Relaxed structures: CsNaZnS2

In CsNaZnS2, a fraction x of the Cs atoms was replaced by Rb. Every composition used one cell of 10 atoms with 2 of these sites, and the atoms and the lattice relaxed.

CsNaZnS2 (C2/c), relaxed in SOGGA (VASP):
{"group": "C2/c", "cell": {"a": 7.586, "b": 12.222, "c": 6.29, "beta": 119.22}, "sites": [["Cs", "4e", 0, 0.1176, 0.75], ["Na", "4e", 0, 0.2444, 0.25], ["S", "8f", 0.1807, 0.3949, 0.6071], ["Zn", "4e", 0, 0.4972, 0.75]]}

CsRbNa2Zn2S4 (C2), relaxed in PBEsol (VASP):
{"group": "C2", "cell": {"a": 7.86, "b": 11.958, "c": 6.373, "beta": 121.8}, "sites": [["Cs", "2a", 0, 0.8767, 0], ["Na", "2a", 0, 0.2433, 0], ["Na", "2b", 0, 0.7586, 0.5], ["Rb", "2b", 0, 0.1116, 0.5], ["S", "4c", 0.1817, 0.3965, 0.3678], ["S", "4c", 0.1824, 0.6069, 0.87], ["Zn", "2a", 0, 0.505, 0], ["Zn", "2b", 0, 0.4981, 0.5]]}

CsRbNa2Zn2S4 (C2), relaxed in r2SCAN (VASP):
{"group": "C2", "cell": {"a": 7.814, "b": 12.091, "c": 6.372, "beta": 120.8}, "sites": [["Cs", "2a", 0, 0.8757, 0], ["Na", "2a", 0, 0.2429, 0], ["Na", "2b", 0, 0.7589, 0.5], ["Rb", "2b", 0, 0.113, 0.5], ["S", "4c", 0.1799, 0.3953, 0.3625], ["S", "4c", 0.1811, 0.6078, 0.8649], ["Zn", "2a", 0, 0.5053, 0], ["Zn", "2b", 0, 0.498, 0.5]]}

CsRbNa2Zn2S4 (C2), relaxed in SOGGA (VASP):
{"group": "C2", "cell": {"a": 7.751, "b": 12.036, "c": 6.308, "beta": 121.07}, "sites": [["Cs", "2a", 0, 0.8786, 0], ["Na", "2a", 0, 0.2445, 0], ["Na", "2b", 0, 0.7574, 0.5], ["Rb", "2b", 0, 0.1097, 0.5], ["S", "4c", 0.1827, 0.3968, 0.3658], ["S", "4c", 0.1834, 0.6065, 0.8679], ["Zn", "2a", 0, 0.5046, 0], ["Zn", "2b", 0, 0.4985, 0.5]]}

RbNaZnS2 (C2/c), relaxed in PBEsol (VASP):
{"group": "C2/c", "cell": {"a": 8.103, "b": 11.591, "c": 6.42, "beta": 124.09}, "sites": [["Na", "4e", 0, 0.2391, 0.25], ["Rb", "4e", 0, 0.1196, 0.75], ["S", "8f", 0.184, 0.3943, 0.631], ["Zn", "4e", 0, 0.4958, 0.75]]}

RbNaZnS2 (C2/c), relaxed in SOGGA (VASP):
{"group": "C2/c", "cell": {"a": 8.025, "b": 11.641, "c": 6.373, "beta": 123.69}, "sites": [["Na", "4e", 0, 0.2402, 0.25], ["Rb", "4e", 0, 0.1181, 0.75], ["S", "8f", 0.1846, 0.3947, 0.6299], ["Zn", "4e", 0, 0.4963, 0.75]]}
